Relaxed point defects in InSb2Zr3Ni3 (Imm2)

Each is one defect in a periodic cell, named by the atoms that it adds and removes. Nearby atoms may have rearranged, and its site needn't be the most stable one. Unless it was free, the lattice is the bulk crystal's, which may come from another functional.

One interstitial H atom (HIn5Ni15Sb10Zr15), relaxed in r2SCAN with the lattice free:
46
Lattice="6.5049 -6.4673 -3.0543 13.0097 0 -6.1085 8.6741 0 6.1104" pbc="T T T"
Zr 15.179 -2.112 -6.164
Sb 17.351 -4.324 -6.143
In 13.013 -0.015 -6.076
Ni 10.838 -4.291 -4.63
Ni 15.177 -4.291 -4.632
Ni 19.484 -4.279 -4.633
Ni 10.886 -0.015 -4.501
Ni 15.183 -0.015 -4.541
Zr 21.69 -4.575 -3.172
Zr 8.674 -4.386 -3.109
Zr 12.996 -4.395 -3.09
Zr 17.345 -4.383 -3.092
Sb 10.846 -2.174 -3.089
Sb 15.179 -2.206 -3.12
Sb 19.545 -2.204 -3.088
Zr 8.672 -0.015 -3.002
Zr 13.061 -0.015 -2.971
Zr 17.321 -0.015 -2.975
Ni 4.333 -2.207 -1.575
Ni 8.672 -2.207 -1.577
Ni 12.979 -2.219 -1.579
Ni 17.392 -2.215 -1.586
Ni 21.686 -2.228 -1.583
H 15.187 -0.015 -1.067
Sb 8.674 -4.292 -0.065
Zr 15.186 -1.922 -0.117
Sb 13.04 -4.294 -0.033
Sb 17.317 -4.291 -0.031
Sb 21.687 -4.305 -0.041
Zr 6.491 -2.103 -0.036
Zr 10.84 -2.114 -0.038
Zr 19.533 -2.125 -0.042
In 4.332 -0.015 0.041
In 8.667 -0.015 0.031
In 12.924 -0.015 0.074
In 17.452 -0.015 0.068
Ni 10.887 -4.283 1.469
Ni 15.181 -4.269 1.471
Ni 6.495 -0.015 1.591
Ni 10.809 -0.015 1.608
Ni 15.18 -0.015 1.667
Zr 13.028 -4.373 3.012
Sb 10.812 -2.206 3.023
Sb 15.182 -2.193 3.014
Zr 8.661 -0.015 3.108
Zr 13.007 -0.015 3.112
